Relaxed structures from a DFT study of CH2 adsorbed on bare TiN(100)

They can include metastable forms and reference structures, such as a clean host or a free molecule. Learned potentials proposed many of the starting structures, and made any amorphous part.

A slab (CH2N52Ti52), relaxed in rev-vdW-DF2 with the first 52 atoms held:
107
Lattice="10.7851 0 0 0 10.7851 0 0 0 23.0322" pbc="T T F"
N 0 0 5.007
Ti 2.074 0.415 5.007
N 4.148 0.829 5.007
Ti 6.222 1.245 5.007
N 8.297 1.659 5.007
Ti 10.37 2.074 5.007
N 1.659 2.489 5.007
Ti 3.733 2.904 5.007
N 5.807 3.319 5.007
Ti 7.881 3.733 5.007
N 9.955 4.148 5.007
Ti 1.245 4.563 5.007
N 3.319 4.978 5.007
Ti 5.393 5.393 5.007
N 7.466 5.807 5.007
Ti 9.54 6.222 5.007
N 0.829 6.637 5.007
Ti 2.904 7.052 5.007
N 4.978 7.466 5.007
Ti 7.052 7.881 5.007
N 9.126 8.297 5.007
Ti 0.415 8.711 5.007
N 2.489 9.126 5.007
Ti 4.563 9.54 5.007
N 6.637 9.955 5.007
Ti 8.711 10.37 5.007
Ti 0 0 7.122
N 2.074 0.415 7.122
Ti 4.148 0.829 7.122
N 6.222 1.245 7.122
Ti 8.297 1.659 7.122
N 10.37 2.074 7.122
Ti 1.659 2.489 7.122
N 3.733 2.904 7.122
Ti 5.807 3.319 7.122
N 7.881 3.733 7.122
Ti 9.955 4.148 7.122
N 1.245 4.563 7.122
Ti 3.319 4.978 7.122
N 5.393 5.393 7.122
Ti 7.466 5.807 7.122
N 9.54 6.222 7.122
Ti 0.829 6.637 7.122
N 2.904 7.052 7.122
Ti 4.978 7.466 7.122
N 7.052 7.881 7.122
Ti 9.126 8.297 7.122
N 0.415 8.711 7.122
Ti 2.489 9.126 7.122
N 4.563 9.54 7.122
Ti 6.637 9.955 7.122
N 8.711 10.37 7.122
N 0 0.001 9.249
Ti 2.073 0.421 9.224
N 4.148 0.827 9.248
Ti 6.224 1.237 9.23
N 8.298 1.662 9.248
Ti 10.377 2.073 9.224
N 1.66 2.489 9.248
Ti 3.727 2.904 9.222
N 5.806 3.318 9.249
Ti 7.885 3.74 9.23
N 9.957 4.148 9.249
Ti 1.246 4.558 9.227
Ti 5.388 5.411 9.234
N 7.464 5.805 9.248
Ti 9.534 6.224 9.239
Ti 2.904 7.048 9.211
Ti 7.035 7.877 9.238
Ti 0.408 8.714 9.237
Ti 4.568 9.527 9.235
N 6.637 9.955 9.245
Ti 8.71 10.363 9.236
N 3.318 4.978 9.251
N 0.831 6.637 9.25
N 4.976 7.468 9.274
N 9.121 8.294 9.252
N 2.486 9.126 9.253
Ti 0 0.011 11.244
Ti 4.138 0.828 11.238
Ti 8.303 1.679 11.24
Ti 1.663 2.49 11.243
Ti 5.798 3.3 11.238
Ti 9.97 4.15 11.241
Ti 3.32 4.969 11.241
Ti 7.491 5.715 11.236
Ti 0.838 6.629 11.241
Ti 9.213 8.309 11.239
Ti 2.471 9.132 11.244
Ti 6.634 10.052 11.229
Ti 4.901 7.465 11.341
N 2.074 0.422 11.392
N 6.218 1.255 11.406
N 10.377 2.074 11.392
N 3.727 2.906 11.392
N 7.888 3.722 11.406
N 1.245 4.559 11.394
N 5.394 5.376 11.37
N 9.539 6.224 11.406
N 2.901 7.048 11.403
N 0.427 8.716 11.411
N 4.562 9.556 11.383
N 8.712 10.368 11.403
N 7.072 7.886 11.454
C 6.502 7.709 12.787
H 6.866 6.812 13.346
H 6.601 8.589 13.459

A slab (CH2N52Ti52), relaxed in vdW-DF2 with the first 52 atoms held:
107
Lattice="11.0371 0 0 0 11.0371 0 0 0 23.5704" pbc="T T F"
N 0 0 5.124
Ti 2.122 0.424 5.124
N 4.245 0.849 5.124
Ti 6.367 1.274 5.124
N 8.491 1.698 5.124
Ti 10.613 2.122 5.124
N 1.698 2.547 5.124
Ti 3.821 2.972 5.124
N 5.943 3.396 5.124
Ti 8.065 3.821 5.124
N 10.188 4.245 5.124
Ti 1.274 4.67 5.124
N 3.396 5.094 5.124
Ti 5.519 5.519 5.124
N 7.641 5.943 5.124
Ti 9.763 6.367 5.124
N 0.849 6.792 5.124
Ti 2.972 7.217 5.124
N 5.094 7.641 5.124
Ti 7.217 8.065 5.124
N 9.339 8.491 5.124
Ti 0.424 8.915 5.124
N 2.547 9.339 5.124
Ti 4.67 9.763 5.124
N 6.792 10.188 5.124
Ti 8.915 10.613 5.124
Ti 0 0 7.288
N 2.122 0.424 7.288
Ti 4.245 0.849 7.288
N 6.367 1.274 7.288
Ti 8.491 1.698 7.288
N 10.613 2.122 7.288
Ti 1.698 2.547 7.288
N 3.821 2.972 7.288
Ti 5.943 3.396 7.288
N 8.065 3.821 7.288
Ti 10.188 4.245 7.288
N 1.274 4.67 7.288
Ti 3.396 5.094 7.288
N 5.519 5.519 7.288
Ti 7.641 5.943 7.288
N 9.763 6.367 7.288
Ti 0.849 6.792 7.288
N 2.972 7.217 7.288
Ti 5.094 7.641 7.288
N 7.217 8.065 7.288
Ti 9.339 8.491 7.288
N 0.424 8.915 7.288
Ti 2.547 9.339 7.288
N 4.67 9.763 7.288
Ti 6.792 10.188 7.288
N 8.915 10.613 7.288
Ti 2.12 0.432 9.439
Ti 6.369 1.265 9.445
Ti 10.621 2.121 9.439
Ti 3.813 2.973 9.436
Ti 8.07 3.827 9.444
Ti 1.277 4.664 9.442
Ti 2.976 7.214 9.425
N -0.001 0 9.475
N 4.245 0.846 9.474
N 8.492 1.702 9.473
N 1.7 2.547 9.473
N 5.941 3.395 9.476
N 10.192 4.245 9.474
N 3.397 5.095 9.477
Ti 5.514 5.544 9.457
N 7.64 5.942 9.474
Ti 9.756 6.372 9.457
N 0.852 6.792 9.478
N 5.092 7.643 9.501
Ti 7.194 8.061 9.457
N 9.333 8.487 9.482
Ti 0.416 8.918 9.454
N 2.543 9.339 9.48
Ti 4.676 9.743 9.455
N 6.792 10.187 9.473
Ti 8.913 10.603 9.455
Ti 11.033 0.018 11.514
Ti 4.227 0.843 11.505
Ti 8.501 1.73 11.509
Ti 1.703 2.548 11.513
Ti 5.926 3.368 11.505
Ti 10.214 4.248 11.509
Ti 3.4 5.08 11.512
Ti 7.672 5.83 11.501
Ti 0.864 6.78 11.511
Ti 9.438 8.499 11.514
Ti 2.518 9.349 11.514
Ti 6.799 10.306 11.499
N 2.121 0.432 11.647
N 10.62 2.123 11.647
N 3.814 2.974 11.647
N 5.521 5.499 11.626
Ti 5.004 7.644 11.632
N 4.663 9.781 11.631
N 6.363 1.284 11.664
N 8.074 3.81 11.662
N 1.275 4.665 11.65
N 9.763 6.367 11.661
N 2.973 7.214 11.665
N 7.237 8.071 11.75
N 0.433 8.92 11.669
N 8.916 10.613 11.657
C 6.624 7.935 13.089
H 6.992 7.082 13.685
H 6.679 8.839 13.717

A slab (CH2N52Ti52), relaxed in RPBE with the first 52 atoms held:
107
Lattice="10.896 0 0 0 10.896 0 0 0 23.2691" pbc="T T F"
N 0 0 5.058
Ti 2.095 0.419 5.058
N 4.191 0.838 5.058
Ti 6.286 1.258 5.058
N 8.382 1.676 5.058
Ti 10.477 2.095 5.058
N 1.676 2.514 5.058
Ti 3.772 2.934 5.058
N 5.867 3.353 5.058
Ti 7.962 3.772 5.058
N 10.057 4.191 5.058
Ti 1.258 4.61 5.058
N 3.353 5.029 5.058
Ti 5.448 5.448 5.058
N 7.543 5.867 5.058
Ti 9.639 6.286 5.058
N 0.838 6.706 5.058
Ti 2.934 7.124 5.058
N 5.029 7.543 5.058
Ti 7.124 7.962 5.058
N 9.22 8.382 5.058
Ti 0.419 8.801 5.058
N 2.514 9.22 5.058
Ti 4.61 9.639 5.058
N 6.706 10.057 5.058
Ti 8.801 10.477 5.058
Ti 0 0 7.195
N 2.095 0.419 7.195
Ti 4.191 0.838 7.195
N 6.286 1.258 7.195
Ti 8.382 1.676 7.195
N 10.477 2.095 7.195
Ti 1.676 2.514 7.195
N 3.772 2.934 7.195
Ti 5.867 3.353 7.195
N 7.962 3.772 7.195
Ti 10.057 4.191 7.195
N 1.258 4.61 7.195
Ti 3.353 5.029 7.195
N 5.448 5.448 7.195
Ti 7.543 5.867 7.195
N 9.639 6.286 7.195
Ti 0.838 6.706 7.195
N 2.934 7.124 7.195
Ti 5.029 7.543 7.195
N 7.124 7.962 7.195
Ti 9.22 8.382 7.195
N 0.419 8.801 7.195
Ti 2.514 9.22 7.195
N 4.61 9.639 7.195
Ti 6.706 10.057 7.195
N 8.801 10.477 7.195
N 10.895 0 9.341
Ti 2.094 0.427 9.321
N 4.19 0.835 9.339
Ti 6.288 1.248 9.328
N 8.383 1.68 9.34
Ti 10.485 2.094 9.321
N 1.677 2.515 9.339
Ti 3.764 2.935 9.319
N 5.866 3.352 9.341
Ti 7.967 3.779 9.328
N 10.061 4.191 9.34
Ti 1.26 4.604 9.324
N 3.353 5.03 9.343
Ti 5.444 5.47 9.334
N 7.541 5.867 9.342
Ti 9.631 6.29 9.337
N 0.84 6.705 9.342
Ti 2.937 7.121 9.307
Ti 7.105 7.959 9.328
N 9.213 8.379 9.347
Ti 0.409 8.804 9.337
N 2.51 9.219 9.346
Ti 4.616 9.622 9.333
N 6.705 10.056 9.342
Ti 8.799 10.468 9.335
N 5.029 7.546 9.374
Ti 10.893 0.013 11.349
Ti 4.177 0.835 11.342
Ti 8.389 1.701 11.346
Ti 1.68 2.515 11.348
Ti 5.855 3.33 11.343
Ti 10.077 4.193 11.345
Ti 3.354 5.017 11.348
Ti 7.571 5.767 11.342
Ti 0.85 6.695 11.346
Ti 6.707 10.162 11.342
Ti 9.311 8.391 11.352
Ti 2.491 9.228 11.35
N 2.094 0.426 11.517
N 6.282 1.267 11.531
N 10.484 2.096 11.517
N 3.765 2.936 11.517
N 7.97 3.762 11.53
N 1.258 4.604 11.518
N 5.451 5.428 11.497
N 9.64 6.285 11.528
N 2.932 7.121 11.531
Ti 4.948 7.54 11.465
N 0.428 8.805 11.536
N 4.601 9.659 11.496
N 8.803 10.478 11.524
N 7.149 7.969 11.632
C 6.511 7.849 12.952
H 6.881 7.011 13.581
H 6.537 8.77 13.573
